Relaxed structures from a DFT study of the gas-phase reaction RuO4 + Si(OH)(OSiH3)3 → RuO3(OSi(OSiH3)3)(OH); second reactant: a molecular model of a lone silanol, surface modeled: silica

They can include metastable forms and fragments. Learned potentials proposed many of the starting structures.

A free molecule (10 H, 8 O, 1 Ru and 4 Si atoms, singlet), relaxed in ωB97X-D3(BJ):
23
pbc="F F F"
Ru 1.659 0.602 1.825
O 2.379 2.257 1.272
H 2.097 2.323 0.34
O 0.08 0.275 2.213
O 2.479 -0.779 1.48
O 2.295 1.101 3.276
O 1.097 0.816 -0.055
Si -0.19 0.056 -0.72
O -1.563 0.786 -0.273
Si -2.082 2.01 0.689
H -3.035 2.843 -0.083
H -0.93 2.847 1.116
H -2.761 1.452 1.883
O -0.034 0.132 -2.325
Si 0.502 -0.887 -3.5
H 0.629 -0.104 -4.751
H -0.468 -1.994 -3.696
H 1.823 -1.454 -3.124
O -0.218 -1.503 -0.272
Si -0.812 -2.471 0.915
H 0.202 -2.611 1.991
H -2.059 -1.895 1.475
H -1.089 -3.803 0.325
